Relaxed structures: I41/amd ZrSiO4(110) on C2/m Ga2O3(100)

2 cells of ZrSiO4(110) on 3 of Ga2O3(100), with [001] along [001]; the film is strained by −2.4% and −3.0% in the plane and +3.3% along its normal. The learned potential PET-MAD placed the film on the substrate, for up to three pairs of terminations. DFT then relaxed up to 6 Å on each side of the interface, with the rest of the substrate held and the rest of the film rigid, and the same atoms of each slab alone.

The strained slab of I41/amd ZrSiO4(110) alone (64 O, 16 Si and 16 Zr atoms), relaxed in r2SCAN+rVV10:
96
Lattice="0 5.807 0 -9.119 0 0 0 0 32" pbc="T T F"
O -7.703 1.285 6.607
O -4.43 1.648 6.604
O -3.143 4.189 6.607
O -8.989 4.552 6.604
Si -8.348 0.015 7.403
Si -3.789 2.919 7.403
Zr -3.789 0.015 7.654
Zr -8.348 2.919 7.654
O -0.187 0.974 8.36
O -2.836 1.961 8.365
O -4.747 3.877 8.36
O -7.395 4.864 8.364
O -5.186 0.424 9.132
O -6.954 2.51 9.134
O -0.626 3.328 9.132
O -2.394 5.413 9.135
Si -6.069 1.467 9.991
Zr -1.509 1.467 9.957
Zr -6.069 4.371 9.957
Si -1.509 4.37 9.991
O -6.921 0.422 10.857
O -5.214 2.513 10.855
O -2.362 3.325 10.857
O -0.654 5.416 10.855
O -2.936 1.058 11.499
O -0.08 1.877 11.497
O -7.495 3.961 11.499
O -4.64 4.78 11.497
Zr -8.348 0.015 12.383
Si -3.789 0.015 12.381
Si -8.348 2.919 12.381
Zr -3.789 2.918 12.383
O -4.633 1.06 13.268
O -7.507 1.874 13.271
O -0.073 3.963 13.268
O -2.947 4.778 13.271
O -0.668 0.422 13.907
O -2.352 2.512 13.909
O -5.228 3.326 13.907
O -6.912 5.416 13.909
Zr -6.067 1.468 14.793
Si -1.51 1.468 14.796
Si -6.07 4.371 14.796
Zr -1.508 4.372 14.793
O -2.356 0.422 15.682
O -0.663 2.513 15.681
O -6.915 3.326 15.682
O -5.223 5.416 15.681
O -7.501 1.061 16.323
O -4.633 1.874 16.32
O -2.942 3.965 16.323
O -0.074 4.777 16.32
Si -8.348 0.015 17.206
Zr -3.789 0.015 17.208
Zr -8.348 2.918 17.208
Si -3.789 2.919 17.206
O -0.073 1.06 18.093
O -2.947 1.874 18.096
O -4.633 3.963 18.093
O -7.507 4.778 18.096
O -5.228 0.422 18.733
O -6.912 2.512 18.734
O -0.668 3.326 18.733
O -2.352 5.416 18.734
Si -6.07 1.468 19.622
Zr -1.508 1.468 19.619
Zr -6.067 4.372 19.619
Si -1.51 4.371 19.622
O -6.92 0.426 20.506
O -5.219 2.509 20.506
O -2.36 3.33 20.506
O -0.66 5.413 20.506
O -2.937 1.062 21.144
O -0.082 1.872 21.145
O -7.496 3.966 21.144
O -4.641 4.776 21.145
Zr -8.348 0.015 22.047
Si -3.788 0.016 22.008
Si -8.348 2.919 22.008
Zr -3.788 2.918 22.047
O -4.675 1.053 22.87
O -7.46 1.882 22.87
O -0.116 3.957 22.87
O -2.901 4.785 22.87
O -0.55 0.514 23.639
O -2.467 2.421 23.636
O -5.109 3.417 23.639
O -7.026 5.324 23.636
Zr -6.069 1.467 24.339
Zr -1.509 4.37 24.339
Si -1.51 1.467 24.602
Si -6.069 4.371 24.602
O -2.138 0.194 25.406
O -0.884 2.741 25.407
O -6.698 3.098 25.406
O -5.444 5.645 25.407
